Relaxed structures: Fm-3m NbN(100) on P-3m1 Hf2N2S(0001)

6 cells of NbN(100) on 5 of Hf2N2S(0001), with [01-1] along [1-100]; the film is strained by −0.7% and −4.5% in the plane and +1.2% along its normal. The learned potential PET-MAD placed the film on the substrate, for up to three pairs of terminations. DFT then relaxed up to 6 Å on each side of the interface, with the rest of the substrate held and the rest of the film rigid, and the same atoms of each slab alone.

The interface (40 Hf, 76 N, 36 Nb and 20 S atoms), relaxed in r2SCAN+rVV10:
172
Lattice="0 6.1848 0 -8.927 -3.0924 0 0 0 51.2" pbc="T T F"
N -5.357 -1.029 6.851
N -7.142 2.063 6.851
N -3.571 2.063 6.851
N -0.001 2.063 6.851
N -1.786 5.155 6.851
Hf -7.142 -2.061 7.384
Hf -5.357 1.032 7.384
Hf -1.786 1.032 7.384
Hf -3.571 4.124 7.384
Hf -0.001 4.124 7.384
S -8.926 -3.09 9.278
S -7.14 0.003 9.278
S -3.57 0.003 9.278
S -5.355 3.095 9.278
S -1.784 3.095 9.278
Hf -5.357 -1.031 11.163
Hf -7.143 2.062 11.163
Hf -3.572 2.062 11.163
Hf -0.001 2.062 11.163
Hf -1.787 5.154 11.163
N -7.142 -2.062 11.613
N -5.356 1.031 11.613
N -1.785 1.031 11.613
N -3.571 4.123 11.613
N 0 4.123 11.613
N -5.356 -1.031 13.333
N -7.142 2.062 13.333
N -3.571 2.062 13.333
N 0 2.062 13.333
N -1.785 5.154 13.333
Hf -7.142 -2.062 13.778
Hf -5.356 1.031 13.778
Hf -1.785 1.031 13.778
Hf -3.571 4.123 13.778
Hf 0 4.123 13.778
S -7.142 0 15.67
S -3.571 0 15.67
S 0 0 15.67
S -5.356 3.092 15.67
S -1.785 3.092 15.67
Hf -5.356 -1.031 17.562
Hf -7.142 2.062 17.562
Hf -3.571 2.062 17.562
Hf 0 2.062 17.562
Hf -1.785 5.154 17.562
N -7.142 -2.062 18.007
N -5.356 1.031 18.007
N -1.785 1.031 18.007
N -3.571 4.123 18.007
N 0 4.123 18.007
N -5.356 -1.031 19.727
N -7.142 2.062 19.727
N -3.571 2.062 19.727
N 0 2.062 19.727
N -1.785 5.154 19.727
Hf -7.142 -2.062 20.172
Hf -5.356 1.031 20.172
Hf -1.785 1.031 20.172
Hf -3.571 4.123 20.172
Hf 0 4.123 20.172
S -7.142 0 22.064
S -3.571 0 22.064
S 0 0 22.064
S -5.356 3.092 22.064
S -1.785 3.092 22.064
Hf -5.356 -1.031 23.956
Hf -7.142 2.062 23.956
Hf -3.571 2.062 23.956
Hf 0 2.062 23.956
Hf -1.785 5.154 23.956
N -7.142 -2.062 24.401
N -5.356 1.031 24.401
N -1.785 1.031 24.401
N -3.571 4.123 24.401
N 0 4.123 24.401
N -5.345 -1.018 26.122
N -0.001 2.05 26.121
N -7.155 2.074 26.124
N -3.571 2.05 26.12
N -1.786 5.153 26.138
Hf -1.785 1.034 26.547
Hf -7.126 -2.048 26.559
Hf -8.923 1.018 26.558
Hf -5.369 1.044 26.56
Hf -3.574 4.111 26.558
S -7.149 0.01 28.431
S -5.351 3.107 28.424
S -3.539 -0.016 28.527
S -1.783 3.05 28.456
S -0.032 6.162 28.536
Hf -8.872 -1.053 30.236
Hf -3.635 2.063 30.224
Hf -5.215 -0.92 30.421
Hf -7.292 2.168 30.436
Hf -1.775 5.171 30.465
N -6.913 -1.965 30.815
N -5.566 1.135 30.815
N -3.482 4.005 30.843
N -0.082 3.983 30.856
N -1.819 1.12 31.014
N -4.778 -0.674 32.69
N -7.705 2.407 32.702
N -1.777 5.286 32.689
Nb -0.448 0.777 32.926
Nb -6.364 -2.157 33.019
N -7.757 -0.691 32.979
Nb -3.11 0.787 32.951
Nb -6.101 0.952 33.019
N -4.706 2.411 32.954
Nb -3.376 3.905 33.038
Nb -0.177 3.895 33.057
N -1.773 2.448 33.28
Nb -4.738 -0.777 34.981
Nb -7.736 2.307 34.983
Nb -1.791 5.558 34.963
Nb -7.72 -0.705 35.124
Nb -4.768 2.365 35.108
N -3.288 0.872 35.246
N -0.255 0.856 35.234
N -6.223 0.797 35.341
N -6.258 3.888 35.322
N -3.258 3.946 35.333
Nb -1.749 2.486 35.381
N -0.297 3.979 35.352
N -1.78 -0.587 37.237
N -4.767 -0.79 37.294
N -7.675 2.312 37.324
N -7.78 -0.646 37.433
N -4.728 2.441 37.446
Nb -6.185 0.801 37.613
Nb -3.37 0.781 37.619
Nb -0.18 0.774 37.617
N -1.766 2.297 37.563
Nb -6.295 3.943 37.61
Nb -3.16 3.988 37.59
Nb -0.372 4.012 37.598
Nb -7.723 -0.704 39.732
Nb -4.747 -0.704 39.732
N -6.235 0.843 39.732
N -3.259 0.843 39.732
N -0.283 0.843 39.732
Nb -7.723 2.389 39.732
Nb -4.747 2.389 39.732
Nb -1.771 2.389 39.732
N -6.235 3.935 39.732
N -3.259 3.935 39.732
N -0.283 3.935 39.732
Nb -1.771 5.481 39.732
N -7.721 -0.703 41.91
N -4.746 -0.703 41.91
N -7.721 2.389 41.91
N -4.746 2.389 41.91
N -1.77 2.389 41.91
N -1.77 5.482 41.91
Nb -6.234 0.844 42.13
Nb -3.258 0.843 42.13
Nb -0.283 0.844 42.13
Nb -6.234 3.936 42.13
Nb -3.258 3.936 42.13
Nb -0.283 3.936 42.13
Nb -7.715 -0.71 44.065
Nb -4.739 -0.71 44.065
Nb -7.715 2.382 44.065
Nb -4.739 2.382 44.065
Nb -1.764 2.382 44.065
Nb -1.764 5.475 44.065
N -6.227 0.837 44.363
N -3.251 0.837 44.363
N -0.276 0.837 44.363
N -6.227 3.93 44.363
N -3.251 3.93 44.363
N -0.276 3.93 44.363

The strained slab of Fm-3m NbN(100) alone (36 N and 36 Nb atoms), relaxed in r2SCAN+rVV10:
72
Lattice="0 6.1848 0 -8.927 -3.0924 0 0 0 25.6" pbc="T T F"
N -7.74 -0.649 6.896
N -4.764 -0.65 6.896
N -7.74 2.443 6.896
N -4.764 2.443 6.896
N -1.788 2.442 6.896
N -1.788 5.535 6.896
Nb -6.252 0.896 7.262
Nb -3.277 0.897 7.262
Nb -0.3 0.897 7.262
Nb -6.252 3.989 7.262
Nb -3.276 3.988 7.262
Nb -0.301 3.99 7.262
Nb -7.737 -0.653 9.213
Nb -4.766 -0.65 9.213
Nb -7.742 2.443 9.213
Nb -4.762 2.44 9.213
Nb -1.79 2.443 9.213
Nb -1.786 5.532 9.213
N -6.253 0.897 9.422
N -3.275 0.893 9.422
N -0.301 0.897 9.422
N -6.25 3.986 9.421
N -3.277 3.989 9.422
N -0.299 3.986 9.422
N -7.74 -0.653 11.491
N -4.763 -0.649 11.491
N -7.738 2.443 11.491
N -4.764 2.44 11.491
N -1.787 2.443 11.491
N -1.789 5.532 11.491
Nb -6.253 0.895 11.811
Nb -3.275 0.897 11.811
Nb -0.302 0.895 11.811
Nb -6.25 3.989 11.811
Nb -3.277 3.987 11.811
Nb -0.299 3.989 11.811
Nb -7.735 -0.663 13.912
Nb -4.759 -0.663 13.912
N -6.247 0.883 13.912
N -3.271 0.883 13.912
N -0.295 0.883 13.912
Nb -7.735 2.429 13.912
Nb -4.759 2.429 13.912
Nb -1.783 2.429 13.912
N -6.247 3.975 13.912
N -3.271 3.975 13.912
N -0.295 3.975 13.912
Nb -1.783 5.521 13.912
N -7.733 -0.663 16.09
N -4.758 -0.663 16.09
N -7.733 2.429 16.09
N -4.758 2.429 16.09
N -1.782 2.429 16.09
N -1.782 5.522 16.09
Nb -6.246 0.884 16.31
Nb -3.27 0.884 16.31
Nb -0.295 0.884 16.31
Nb -6.246 3.976 16.31
Nb -3.27 3.976 16.31
Nb -0.295 3.976 16.31
Nb -7.727 -0.67 18.246
Nb -4.751 -0.67 18.246
Nb -7.727 2.422 18.246
Nb -4.751 2.422 18.246
Nb -1.776 2.422 18.246
Nb -1.776 5.515 18.246
N -6.239 0.877 18.543
N -3.263 0.877 18.543
N -0.288 0.877 18.543
N -6.239 3.97 18.543
N -3.263 3.97 18.543
N -0.288 3.97 18.543
